Relaxed point defects in Bi2InTaO7 (Imma)

Each is one defect in a periodic cell, named by the atoms that it adds and removes. Nearby atoms may have rearranged, and its site needn't be the most stable one. Unless it was free, the lattice is the bulk crystal's, which may come from another functional.

In in place of one O atom (Bi16In9O55Ta8, charge +5), loosely relaxed in r2SCAN:
88
Lattice="7.4866 7.5775 0 7.4866 -7.5775 0 0 0 -10.688" pbc="T T T"
Ta 11.178 3.817 -10.658
Bi 7.07 -0.145 -10.632
Ta 3.823 3.809 -10.567
O 3.599 1.884 -10.384
O 11.158 1.896 -10.298
Bi 7.427 7.295 -9.769
O 5.073 -0.376 -9.568
O 9.574 4.175 -9.533
O 9.745 -3.589 -9.371
O 2.293 -0.402 -9.375
O 9.998 -0.3 -9.403
O 7.542 1.823 -9.399
O 7.497 -5.786 -9.296
O 4.964 -3.508 -9.278
O 12.741 -0.307 -9.295
O 5.137 4.048 -9.209
O 7.456 -1.835 -9.077
Bi 9.524 1.593 -8.292
Bi 5.62 -5.389 -7.967
In 9.28 -1.885 -8.043
In 5.595 -1.826 -8.047
Bi 9.417 -5.57 -7.949
In 1.999 -1.989 -7.904
O 7.495 6.385 -7.851
In 12.867 -1.864 -7.806
Bi 5.821 2.115 -7.75
O 3.802 -1.87 -6.903
O 11.022 -1.902 -6.866
O 8.925 -0.028 -6.864
O 9.038 -3.733 -6.792
O 6.075 -3.555 -6.847
O 5.982 -0.134 -6.782
O 3.855 1.938 -6.788
O 11.22 1.816 -6.736
O 9.07 3.967 -6.587
O 6.101 4.082 -6.639
O 7.348 -5.711 -6.309
O 13.136 -0.265 -6.268
O 1.769 -0.009 -6.241
O 7.311 1.933 -5.883
Ta 14.908 -0.055 -5.618
Bi 3.908 -0.064 -5.469
Ta 7.447 -3.84 -5.446
Ta 7.449 -0.004 -5.448
Bi 11.034 -0.009 -5.407
Bi 11.035 3.737 -5.398
Bi 10.972 -3.801 -5.341
O 7.66 -1.93 -5.322
Ta 7.53 3.833 -5.319
O 7.614 5.731 -4.844
O 8.982 -4.126 -4.225
O 6.131 -3.876 -4.07
O 8.88 0.238 -4.11
O 3.641 -1.928 -4.02
O 6.102 0.049 -4.04
O 9.076 3.472 -4.037
O 7.098 -6.946 -3.889
O 11.134 -2.029 -3.832
O 11.302 1.801 -3.793
O 3.761 1.905 -3.763
O 6.259 3.55 -3.845
In 5.643 1.75 -2.765
In 5.57 -5.437 -2.741
Bi 9.224 -1.729 -2.743
In 9.424 1.74 -2.709
In 9.594 -5.316 -2.577
Bi 5.452 -1.898 -2.614
Bi 5.459 5.227 -2.557
Bi 9.434 5.274 -2.636
In 7.517 -7.435 -1.914
O 7.576 -5.334 -1.773
O 7.514 1.786 -1.671
O 2.166 0.333 -1.562
O 10.002 -0.012 -1.526
O 5.016 -3.907 -1.407
O 5.122 0.142 -1.411
O 12.882 0.428 -1.362
O 5.086 3.397 -1.391
O 9.631 3.421 -1.361
O 7.459 5.707 -1.424
O 9.719 -3.628 -1.292
O 7.355 -1.954 -1.318
O 3.515 -1.912 -0.834
O 11.615 -1.92 -0.538
Bi 7.636 3.43 -0.199
Bi 7.729 -3.77 -0.071
Ta 3.57 -0.018 -0.108
Ta 11.393 -0.027 -0.114

In in place of one O atom (Bi16In9O55Ta8, charge -1), loosely relaxed in r2SCAN:
88
Lattice="7.4866 7.5775 0 7.4866 -7.5775 0 0 0 -10.688" pbc="T T T"
Ta 3.627 0.019 -10.68
Ta 11.361 0.003 -10.677
Bi 7.51 0.013 -10.515
Bi 7.556 3.791 -10.275
O 3.747 1.946 -10.179
O 11.276 1.939 -10.186
O 5.395 4.014 -9.53
O 5.164 -3.319 -9.421
O 5.247 -0.154 -9.422
O 9.792 -0.096 -9.353
O 9.817 4.041 -9.378
O 10.222 -3.084 -9.275
O 2.424 -0.524 -9.333
O 12.616 -0.485 -9.329
O 7.546 -1.761 -9.029
In 7.498 7.547 -8.885
O 7.499 1.705 -8.81
O 7.52 5.444 -8.679
Bi 8.949 -5.188 -8.403
Bi 5.682 -5.22 -8.226
Bi 5.388 1.707 -8.057
In 5.703 -1.772 -7.98
Bi 9.529 1.717 -8.006
In 2.082 -2.075 -7.868
In 9.34 -1.738 -7.907
In 5.434 5.462 -7.943
O 8.82 -3.591 -6.866
O 3.905 -1.855 -6.88
O 6.014 -3.612 -6.809
O 11.163 -1.854 -6.841
O 6.09 0.007 -6.768
O 8.98 0.024 -6.662
O 11.588 1.795 -6.7
O 13.582 -0.494 -6.607
O 3.637 1.788 -6.577
O 5.943 3.863 -6.596
O 8.937 3.909 -6.568
O 1.464 -0.514 -6.51
O 7.478 -5.719 -5.859
Ta 7.545 -3.839 -5.369
Bi 11.562 -0.062 -5.395
O 7.458 1.927 -5.378
Bi 3.964 -3.832 -5.328
Ta 0.004 -0.001 -5.266
Bi 3.405 -0.005 -5.334
Ta 7.455 0.015 -5.311
Bi 3.835 3.64 -5.278
Ta 7.476 3.839 -5.346
O 7.457 -1.9 -5.249
O 7.473 5.67 -4.576
O 5.951 -3.973 -4.198
O 8.948 -3.938 -4.088
O 13.463 0.355 -4.057
O 6.015 0.058 -3.954
O 1.479 0.395 -4.024
O 5.883 3.618 -4
O 3.628 -2.092 -3.855
O 11.287 -1.92 -3.886
O 8.856 0.046 -3.891
O 11.096 1.989 -3.773
O 8.726 3.575 -3.804
O 3.798 1.927 -3.735
In 12.949 2.034 -2.788
In 9.472 -5.499 -2.717
In 5.682 1.842 -2.689
In 9.263 1.828 -2.671
Bi 9.471 -1.638 -2.56
Bi 5.592 5.346 -2.63
Bi 9.278 5.309 -2.644
Bi 5.474 -1.647 -2.546
O 7.46 -5.384 -1.922
O 7.454 1.839 -1.57
O 4.987 3.532 -1.533
O 7.475 -1.683 -1.362
O 5.082 0.206 -1.407
O 9.849 3.53 -1.41
O 5.213 -4.013 -1.331
O 9.843 0.201 -1.343
O 12.694 0.516 -1.276
O 2.268 0.538 -1.248
Bi 7.485 -7.503 -1.115
O 9.619 -3.979 -1.14
O 7.436 5.261 -1.099
O 11.356 -1.84 -0.777
O 3.698 -1.856 -0.716
Bi 7.451 -3.786 -0.279
Ta 3.746 -3.753 -0.057
Ta 11.255 -3.744 -0.009

In in place of one O atom (Bi16In9O55Ta8, charge -3), relaxed in r2SCAN:
88
Lattice="7.4866 7.5775 0 7.4866 -7.5775 0 0 0 -10.688" pbc="T T T"
Ta 3.638 -0.001 -10.678
Bi 7.486 0.049 -10.686
Ta 11.334 0 -10.679
Bi 7.488 -3.771 -10.55
Bi 7.487 3.837 -10.462
O 3.828 1.929 -10.205
O 11.146 1.929 -10.205
O 5.415 3.935 -9.45
O 9.559 3.937 -9.45
O 5.243 -0.152 -9.421
O 9.729 -0.15 -9.421
O 4.633 -3.057 -9.302
O 10.342 -3.054 -9.304
O 2.436 -0.533 -9.332
O 12.536 -0.535 -9.335
O 7.487 -1.911 -9.03
O 7.486 1.789 -8.973
O 7.486 5.558 -8.721
Bi 5.926 -5.193 -8.469
Bi 9.052 -5.193 -8.467
In 7.487 -7.568 -8.203
Bi 5.424 1.758 -8.122
Bi 9.548 1.761 -8.121
In 5.64 -1.753 -7.972
In 9.335 -1.75 -7.971
In 5.41 5.425 -7.965
In 9.562 5.424 -7.965
O 3.819 -1.795 -6.866
O 11.154 -1.793 -6.864
O 6.05 -3.562 -6.812
O 8.916 -3.559 -6.819
O 6.069 -0.028 -6.739
O 8.901 -0.025 -6.739
O 3.616 1.802 -6.654
O 11.363 1.8 -6.663
O 6.005 3.887 -6.596
O 8.957 3.887 -6.6
O 1.375 -0.539 -6.522
O 13.598 -0.538 -6.523
O 7.489 -5.766 -5.691
Ta 7.495 -3.848 -5.422
Bi 3.483 -0.06 -5.429
Bi 11.491 -0.056 -5.431
O 7.481 1.903 -5.375
Bi 3.891 -3.931 -5.32
Ta 7.486 -0.019 -5.315
Bi 3.635 3.641 -5.305
Ta 7.486 3.799 -5.334
O 7.486 -1.923 -5.092
Ta 7.486 7.544 -5.087
O 7.484 5.632 -4.514
O 5.972 -3.995 -4.171
O 9.005 -3.993 -4.166
O 6.02 0.062 -3.954
O 8.951 0.064 -3.954
O 3.669 -1.998 -3.943
O 11.304 -1.989 -3.938
O 1.513 0.264 -3.943
O 13.459 0.267 -3.944
O 6.02 3.585 -3.917
O 8.923 3.581 -3.904
O 11.173 1.971 -3.753
O 3.799 1.962 -3.747
In 5.524 -5.545 -2.739
In 9.447 -5.547 -2.737
In 5.663 1.837 -2.702
In 9.313 1.836 -2.703
Bi 5.494 -1.702 -2.575
Bi 9.478 -1.703 -2.577
Bi 5.644 5.381 -2.648
Bi 9.327 5.375 -2.649
O 7.486 -5.468 -1.923
O 7.487 1.732 -1.605
O 7.485 -1.581 -1.507
O 5.013 -4.01 -1.382
O 9.963 -4.011 -1.383
O 5.113 0.183 -1.395
O 9.858 0.182 -1.395
O 5.318 3.56 -1.378
O 9.66 3.557 -1.378
O 2.238 0.542 -1.209
O 12.731 0.544 -1.212
O 7.489 5.53 -1.178
O 3.576 -1.836 -0.834
O 11.397 -1.836 -0.836
Bi 7.485 -7.225 -0.613
Ta 3.83 3.832 -0.075
Ta 11.145 3.831 -0.074

In in place of one O atom (Bi16In9O55Ta8, charge +2, atomic moments summing to 0.7 μB), loosely relaxed in r2SCAN:
88
Lattice="7.4866 7.5775 0 7.4866 -7.5775 0 0 0 -10.688" pbc="T T T"
Bi 7.166 -3.529 -10.663
Ta 3.601 -0.011 -10.627
Ta 11.338 -0.006 -10.644
Bi 7.422 4.067 -10.357
O 3.75 1.961 -10.12
O 11.25 1.943 -10.032
O 5.386 4.077 -9.474
O 5.19 -3.333 -9.449
O 9.723 -0.115 -9.366
O 9.78 4.041 -9.404
O 10.162 -3.246 -9.295
O 2.324 -0.401 -9.259
O 5.127 -0.171 -9.341
O 7.506 1.972 -9.302
O 12.519 -0.433 -9.24
O 7.512 -1.959 -9.042
O 7.503 5.568 -8.707
Bi 5.521 -5.332 -8.255
Bi 9.478 -5.156 -8.316
In 0.122 0.076 -8.168
Bi 5.533 1.687 -8.184
Bi 9.47 1.779 -8.124
In 5.707 -1.801 -7.968
In 9.317 -1.764 -7.972
In 2.092 -2.104 -7.907
In 12.905 -2.077 -7.901
O 8.797 -3.662 -6.882
O 3.903 -1.893 -6.885
O 3.526 1.864 -6.914
O 5.984 -3.737 -6.804
O 11.104 -1.888 -6.831
O 6.228 0.002 -6.847
O 11.421 1.797 -6.835
O 9.05 0.011 -6.677
O 8.878 3.905 -6.63
O 1.44 -0.557 -6.476
O 13.698 -0.568 -6.527
O 5.939 3.911 -6.543
O 7.518 -5.793 -5.636
Ta 7.526 -3.868 -5.371
Bi 3.375 -0.067 -5.419
Bi 11.116 -0.082 -5.364
Bi 3.983 -3.848 -5.347
O 7.433 -1.93 -5.337
Ta 7.476 -0.031 -5.317
O 7.468 1.9 -5.347
Bi 3.936 3.693 -5.293
Ta 7.509 3.788 -5.327
Ta 14.872 -0.06 -5.062
O 7.488 5.602 -4.401
O 5.93 -3.941 -4.166
O 8.889 -3.858 -4.016
O 11.265 -1.978 -3.964
O 3.614 -1.922 -4.04
O 9.061 -0.057 -4.042
O 1.556 0.154 -3.963
O 5.882 3.623 -3.967
O 6.114 0.021 -3.92
O 13.446 0.178 -3.855
O 8.862 3.57 -3.875
O 3.779 1.894 -3.803
O 11.181 1.912 -3.82
In 5.503 -5.562 -2.755
In 9.344 1.781 -2.781
In 1.956 1.964 -2.771
In 5.624 1.858 -2.715
Bi 9.291 5.423 -2.749
Bi 5.637 5.489 -2.689
Bi 9.472 -1.935 -2.581
Bi 5.431 -1.621 -2.567
O 7.477 -5.628 -1.993
O 7.497 1.7 -1.776
O 7.424 -1.76 -1.485
O 9.889 3.449 -1.466
O 9.889 -4.018 -1.379
O 4.983 0.24 -1.421
O 5.32 3.566 -1.359
O 5.258 -4.022 -1.259
O 9.748 0.23 -1.276
O 2.152 0.504 -1.168
O 12.7 0.534 -1.194
O 7.459 5.903 -1.234
O 11.321 -1.837 -0.729
O 3.635 -1.864 -0.62
Bi 7.488 -7.196 -0.529
Bi 7.72 0.191 -0.184
Ta 3.834 3.821 -0.117
Ta 11.138 3.795 -0.104

In in place of one O atom (Bi16In9O55Ta8, charge +4, atomic moments summing to 0.8 μB), loosely relaxed in r2SCAN:
88
Lattice="7.4866 7.5775 0 7.4866 -7.5775 0 0 0 -10.688" pbc="T T T"
Bi 7.18 -3.51 -10.64
Ta 3.59 -0.005 -10.611
Ta 11.352 -0.001 -10.631
Bi 7.391 4.022 -10.397
O 3.671 1.954 -10.078
O 11.339 1.927 -9.958
O 5.372 4.037 -9.475
O 5.234 -3.423 -9.368
O 9.74 -0.118 -9.357
O 7.498 1.956 -9.352
O 9.787 3.994 -9.414
O 10.128 -3.298 -9.259
O 12.595 -0.467 -9.29
O 2.227 -0.406 -9.288
O 5.065 -0.18 -9.29
O 7.497 -1.946 -9.051
O 7.502 5.49 -8.717
Bi 9.492 -5.124 -8.263
In 0.155 -0.026 -8.317
Bi 5.505 -5.335 -8.172
Bi 5.537 1.692 -8.176
Bi 9.453 1.805 -8.116
In 9.317 -1.748 -7.955
In 12.894 -2.095 -7.908
In 5.705 -1.799 -7.936
In 9.589 5.431 -7.917
O 8.796 -3.622 -6.868
O 3.885 -1.909 -6.874
O 3.529 1.943 -6.937
O 11.404 1.884 -6.869
O 5.951 -3.72 -6.761
O 11.116 -1.885 -6.814
O 6.192 0.015 -6.809
O 13.744 -0.473 -6.68
O 9.038 0.034 -6.666
O 1.439 -0.498 -6.578
O 8.879 3.868 -6.635
O 5.931 3.906 -6.541
O 7.52 -5.756 -5.721
O 7.429 -1.92 -5.361
Bi 3.381 -0.045 -5.445
Bi 3.982 -3.806 -5.325
Ta 7.524 -3.844 -5.34
Bi 11.071 -0.061 -5.309
Ta 7.474 -0.021 -5.3
O 7.442 1.906 -5.293
Bi 3.934 3.721 -5.295
Ta 7.504 3.794 -5.329
Ta 14.875 -0.023 -5.154
O 7.488 5.635 -4.471
O 5.936 -3.92 -4.132
O 8.901 -3.857 -4.004
O 3.644 -1.857 -4.017
O 9.076 -0.06 -4.035
O 1.56 0.165 -4.045
O 13.428 0.187 -3.959
O 5.878 3.662 -3.956
O 11.221 -1.947 -3.917
O 8.856 3.6 -3.866
O 6.173 -0.005 -3.846
O 3.81 1.867 -3.839
O 11.171 1.9 -3.832
In 9.336 1.792 -2.778
In 1.988 1.936 -2.794
In 12.981 2.01 -2.767
Bi 9.283 5.461 -2.781
In 5.638 1.862 -2.716
Bi 5.641 5.527 -2.719
Bi 9.467 -1.966 -2.555
Bi 5.403 -1.621 -2.527
O 7.486 -5.689 -2.06
O 7.502 1.741 -1.744
O 9.976 3.433 -1.484
O 9.901 -4.042 -1.403
O 4.945 0.262 -1.4
O 5.313 3.572 -1.351
O 7.383 -1.925 -1.307
O 9.757 0.256 -1.261
O 7.457 5.924 -1.27
O 5.333 -4.023 -1.207
O 2.142 0.443 -1.208
O 12.69 0.501 -1.236
O 11.254 -1.853 -0.691
Bi 7.487 -7.224 -0.599
O 3.696 -1.882 -0.535
Bi 7.76 0.207 -0.159
Ta 3.832 3.813 -0.124
Ta 11.164 3.78 -0.094

In in place of one O atom (Bi16In9O55Ta8, charge -2, atomic moments summing to 0.7 μB), loosely relaxed in r2SCAN:
88
Lattice="7.4866 7.5775 0 7.4866 -7.5775 0 0 0 -10.688" pbc="T T T"
Ta 3.633 0.001 -10.665
Ta 11.339 0.002 -10.666
Bi 7.491 -3.744 -10.514
Bi 7.488 3.927 -10.429
O 3.796 1.934 -10.174
O 11.179 1.934 -10.174
O 5.245 -0.157 -9.43
O 9.727 -0.153 -9.43
O 5.424 3.948 -9.448
O 9.552 3.95 -9.447
O 4.626 -3.099 -9.28
O 10.351 -3.095 -9.283
O 2.429 -0.498 -9.307
O 12.542 -0.503 -9.31
O 7.487 1.898 -9.1
O 7.487 -1.936 -9.033
O 7.485 5.599 -8.716
Bi 5.819 -5.166 -8.465
Bi 9.159 -5.167 -8.468
In 7.486 -7.52 -8.118
Bi 5.445 1.766 -8.13
Bi 9.53 1.768 -8.129
In 5.645 -1.758 -7.976
In 9.331 -1.754 -7.977
In 5.407 5.435 -7.957
In 9.562 5.436 -7.957
O 6.066 -3.604 -6.852
O 8.875 -3.599 -6.873
O 3.831 -1.792 -6.871
O 11.14 -1.794 -6.867
O 6.084 -0.024 -6.758
O 8.892 -0.019 -6.755
O 3.651 1.814 -6.664
O 11.337 1.81 -6.682
O 6.011 3.874 -6.614
O 8.939 3.876 -6.62
O 1.384 -0.563 -6.492
O 13.587 -0.562 -6.494
O 7.49 -5.801 -5.72
Ta 7.505 -3.876 -5.427
Bi 3.488 -0.082 -5.445
Bi 11.476 -0.078 -5.449
O 7.475 1.892 -5.353
Ta 7.484 -0.037 -5.323
Bi 3.708 3.6 -5.262
Bi 11.36 3.614 -5.295
Ta 7.488 3.784 -5.347
O 7.486 -1.943 -5.14
Ta 7.483 7.529 -5.053
O 7.48 5.609 -4.493
O 5.971 -4.023 -4.19
O 9.005 -4.021 -4.18
O 6.015 0.041 -3.965
O 8.956 0.044 -3.966
O 5.968 3.582 -3.954
O 3.658 -1.981 -3.949
O 11.313 -1.961 -3.939
O 1.508 0.235 -3.917
O 13.46 0.241 -3.918
O 8.937 3.574 -3.924
O 3.793 1.945 -3.733
O 11.18 1.968 -3.744
In 5.531 -5.563 -2.725
In 9.439 -5.567 -2.725
In 5.663 1.835 -2.712
In 9.315 1.834 -2.715
Bi 5.637 5.4 -2.67
Bi 9.332 5.386 -2.675
Bi 5.493 -1.686 -2.574
Bi 9.476 -1.689 -2.578
O 7.485 -5.557 -1.913
O 7.488 1.715 -1.639
O 7.483 -1.537 -1.55
O 4.999 -4.031 -1.378
O 9.982 -4.034 -1.381
O 5.091 0.197 -1.401
O 9.881 0.195 -1.403
O 5.345 3.564 -1.375
O 9.637 3.56 -1.373
O 2.202 0.509 -1.192
O 12.769 0.509 -1.196
O 7.49 5.758 -1.174
O 3.579 -1.836 -0.807
O 11.397 -1.836 -0.811
Bi 7.486 -7.242 -0.524
Ta 3.85 3.842 -0.091
Ta 11.127 3.841 -0.089
Bi 7.486 0.088 -0.041

In in place of one Ta atom (Bi16In9O56Ta7, charge -4), loosely relaxed in r2SCAN:
88
Lattice="7.4866 7.5775 0 7.4866 -7.5775 0 0 0 -10.688" pbc="T T T"
Bi 0.227 0.002 -10.664
Ta 3.84 -0.002 -10.616
Ta 11.239 -0.004 -10.616
Bi 7.792 0.103 -10.452
Bi 7.463 -3.641 -10.421
O 11.343 1.891 -10.177
O 3.673 1.882 -10.122
O 5.37 -3.461 -9.502
O 9.64 -3.532 -9.451
O 2.186 -0.179 -9.402
O 12.683 -0.222 -9.36
O 7.521 -5.635 -9.286
O 5.148 -0.34 -9.328
O 9.738 -0.289 -9.341
O 7.574 2.345 -9.329
O 5.011 3.975 -9.225
O 10.109 4.008 -9.093
O 7.528 5.708 -9.086
O 7.518 -1.92 -8.912
In 5.669 5.679 -8.072
In 5.612 -1.925 -7.972
In 9.411 -1.941 -7.975
In 1.881 -1.847 -8.037
Bi 5.649 2.239 -7.992
Bi 13.155 1.749 -7.926
Bi 1.879 1.847 -7.943
Bi 9.358 2.306 -7.882
O 11.272 -1.836 -7.05
O 3.757 -1.82 -7.003
O 5.928 -3.669 -6.756
O 9.032 -3.673 -6.773
O 6.11 3.995 -6.772
O 1.694 -0.165 -6.692
O 5.991 -0.216 -6.657
O 13.369 -0.198 -6.747
O 3.83 1.928 -6.714
O 11.245 1.903 -6.679
O 8.881 4.085 -6.673
O 9.082 -0.244 -6.61
O 7.483 -5.673 -6.366
O 7.554 1.875 -6.044
Bi 11.181 -0.216 -5.578
Ta 7.502 -3.84 -5.54
Bi 3.764 -0.19 -5.544
O 7.507 -1.95 -5.386
In 0.021 0.002 -5.364
Ta 7.495 0.021 -5.442
Ta 7.465 3.788 -5.232
Bi 3.958 -3.953 -5.111
Bi 3.648 3.567 -5.075
O 7.373 5.584 -4.657
O 8.876 -4.252 -4.181
O 6.033 -4.194 -4.189
O 5.914 3.318 -4.171
O 3.892 -1.922 -4.024
O 11.113 -1.947 -4.048
O 6.165 0.154 -3.961
O 13.415 0.214 -3.951
O 8.813 3.372 -3.971
O 1.605 0.099 -3.932
O 8.865 0.137 -3.93
O 3.686 1.96 -3.586
O 11.208 2.051 -3.569
Bi 13.033 -1.561 -2.781
Bi 5.893 -1.832 -2.679
Bi 9.05 -1.844 -2.718
Bi 1.968 -1.626 -2.661
In 5.581 1.835 -2.669
In 5.624 -5.677 -2.63
In 9.274 -5.73 -2.643
In 9.353 1.833 -2.616
O 7.444 -5.817 -1.627
O 7.436 1.905 -1.617
O 7.482 5.929 -1.574
O 12.408 0.173 -1.496
O 9.802 -4.052 -1.416
O 5.13 -3.976 -1.427
O 5.044 0.278 -1.363
O 2.21 0.158 -1.303
O 5.22 3.458 -1.24
O 9.603 0.313 -1.127
O 9.658 3.441 -1.117
O 7.495 -1.636 -1.006
O 3.589 -1.899 -0.439
O 11.284 -1.91 -0.373
Bi 7.416 3.737 -0.332
Ta 11.144 -3.81 -0.073
Ta 3.796 -3.785 -0.038

In in place of one Ta atom (Bi16In9O56Ta7, charge -2), loosely relaxed in r2SCAN:
88
Lattice="7.4866 7.5775 0 7.4866 -7.5775 0 0 0 -10.688" pbc="T T T"
Bi 7.36 -3.738 -10.582
Ta 3.752 -0.009 -10.614
Ta 11.242 -0.008 -10.616
Bi 7.515 -0.091 -10.338
O 3.804 1.874 -10.185
O 11.189 1.868 -10.232
O 5.356 -3.578 -9.462
O 9.655 -3.536 -9.517
O 9.655 -0.335 -9.487
O 5.232 -0.338 -9.42
O 2.254 -0.194 -9.391
O 7.485 -5.605 -9.33
O 12.567 -0.22 -9.273
O 7.481 2.257 -9.237
O 4.988 4.023 -9.205
O 10.042 4.009 -9.168
O 7.486 5.72 -9.059
O 7.468 -1.906 -9.02
In 9.424 -1.942 -8.072
In 5.548 -1.973 -8.017
In 1.824 -1.846 -8.048
Bi 5.549 2.294 -8.044
Bi 9.37 2.311 -7.973
In 5.662 5.7 -8.032
Bi 9.253 -5.644 -7.876
Bi 13.162 1.81 -7.891
O 3.692 -1.805 -7.051
O 11.248 -1.841 -7.04
O 8.853 -3.534 -6.816
O 5.934 -3.571 -6.657
O 13.328 -0.182 -6.687
O 1.644 -0.135 -6.72
O 11.237 1.97 -6.652
O 6.062 3.981 -6.721
O 8.822 4.029 -6.741
O 6.066 -0.42 -6.612
O 8.974 -0.386 -6.619
O 3.721 2.025 -6.637
O 7.471 -5.641 -6.376
O 7.523 1.846 -5.871
Bi 3.643 -0.157 -5.582
Bi 11.233 -0.196 -5.589
Ta 7.519 -3.779 -5.422
Ta 7.501 -0.022 -5.44
In 7.483 -7.538 -5.347
Ta 7.485 3.78 -5.258
Bi 4.011 -3.982 -5.097
Bi 3.752 3.572 -5.017
O 7.523 -1.973 -4.724
O 7.56 5.595 -4.633
O 8.898 -4.388 -4.231
O 6.05 -4.309 -4.183
O 5.922 3.45 -4.117
O 3.834 -1.832 -3.981
O 1.65 0.117 -3.994
O 8.859 3.428 -3.982
O 11.127 -1.812 -3.931
O 13.42 0.146 -3.908
O 6.171 0.206 -3.899
O 8.91 0.183 -3.947
O 3.78 1.937 -3.607
O 11.246 2.018 -3.581
Bi 1.799 -1.77 -2.868
Bi 9.295 -1.562 -2.692
Bi 13.046 -1.595 -2.654
Bi 5.639 -1.529 -2.679
In 1.871 1.791 -2.666
In 13.138 1.847 -2.621
In 5.65 1.911 -2.629
In 9.378 1.874 -2.637
O 7.516 -5.778 -1.614
O 7.507 1.916 -1.598
O 9.925 -4.133 -1.478
O 5 0.198 -1.481
O 7.494 5.864 -1.504
O 9.872 0.15 -1.447
O 5.216 -4.082 -1.342
O 2.2 0.114 -1.299
O 12.691 0.165 -1.313
O 7.445 -1.607 -1.199
O 5.343 3.491 -1.176
O 9.719 3.509 -1.225
O 3.743 -1.913 -0.484
O 11.287 -1.914 -0.543
Bi 7.457 3.712 -0.266
Ta 3.792 -3.795 -0.092
Ta 11.143 -3.795 -0.098
Bi 0.207 0.041 -0.073

In in place of one Bi atom (Bi15In9O56Ta8, charge -2), loosely relaxed in r2SCAN:
88
Lattice="7.4866 7.5775 0 7.4866 -7.5775 0 0 0 -10.688" pbc="T T T"
Bi 7.138 -3.599 -10.674
Ta 11.282 0.008 -10.667
Ta 11.211 3.801 -10.682
Ta 3.741 3.763 -10.603
Bi 7.463 3.99 -10.385
O 3.996 1.897 -10.126
O 6.654 -5.561 -9.998
O 11.123 1.94 -10.029
O 5.241 -3.222 -9.555
O 5.429 4.103 -9.482
O 5.314 -0.206 -9.404
O 12.744 -0.176 -9.263
O 7.491 1.815 -9.34
O 9.877 4.094 -9.303
O 2.541 -0.258 -9.197
O 9.924 -0.226 -9.213
O 10.123 -3.511 -9.132
O 7.587 -2.058 -8.967
O 7.588 5.585 -8.926
Bi 5.497 1.653 -8.215
Bi 9.568 1.677 -8.187
In 5.737 -1.851 -7.991
In 9.414 -1.908 -7.959
In 1.701 1.618 -8.007
In 5.67 5.68 -8.014
Bi 5.988 -6.01 -7.933
In 1.966 -1.875 -7.94
O 3.895 -1.875 -6.943
O 11.329 -1.861 -6.936
O 11.386 1.606 -6.883
O 3.549 1.669 -6.93
O 6.251 -0.072 -6.843
O 6.078 -3.61 -6.707
O 13.876 -0.321 -6.72
O 9.033 -0.161 -6.609
O 6.059 4.047 -6.609
O 8.973 4.142 -6.528
O 8.986 -3.344 -6.413
O 1.553 -0.365 -6.449
Bi 3.989 -3.766 -5.561
Bi 3.909 3.819 -5.563
O 7.557 -5.665 -5.506
O 7.585 1.929 -5.539
Bi 3.437 0.015 -5.356
Ta 7.508 -3.76 -5.312
Ta 7.474 0.028 -5.327
Bi 11.06 -0.022 -5.271
Ta 7.538 3.84 -5.347
Ta 7.465 7.552 -5.108
O 7.105 -1.844 -4.838
O 7.432 5.669 -4.529
O 5.812 -3.943 -4.096
O 3.575 -2.101 -4.143
O 11.142 -2.14 -4.089
O 8.993 -0.043 -3.965
O 13.389 0.249 -4.043
O 6.031 0.274 -3.999
O 5.91 3.606 -4.022
O 1.546 0.206 -3.939
O 11.098 1.86 -3.805
O 3.666 2.008 -3.802
O 8.723 3.576 -3.766
O 8.647 -3.736 -3.706
Bi 5.634 -1.791 -2.967
In 12.956 1.974 -2.771
In 9.369 -5.567 -2.728
In 9.306 1.801 -2.7
In 5.512 1.91 -2.714
Bi 5.601 5.353 -2.707
Bi 9.359 5.337 -2.635
Bi 9.462 -2.001 -2.526
O 7.434 -5.774 -1.958
O 7.419 -1.759 -1.682
O 7.428 1.739 -1.75
O 9.9 3.497 -1.42
O 5.164 3.597 -1.417
O 7.413 5.555 -1.41
O 5.226 -3.992 -1.328
O 5.231 0.202 -1.329
O 9.86 0.311 -1.251
O 12.726 0.392 -1.253
O 9.834 -4.027 -1.244
O 2.309 0.558 -1.194
O 3.552 -1.865 -0.636
Bi 7.332 -7.27 -0.407
O 11.292 -1.861 -0.447
Bi 7.294 0.15 -0.262
Ta 3.661 -0.027 -0.026
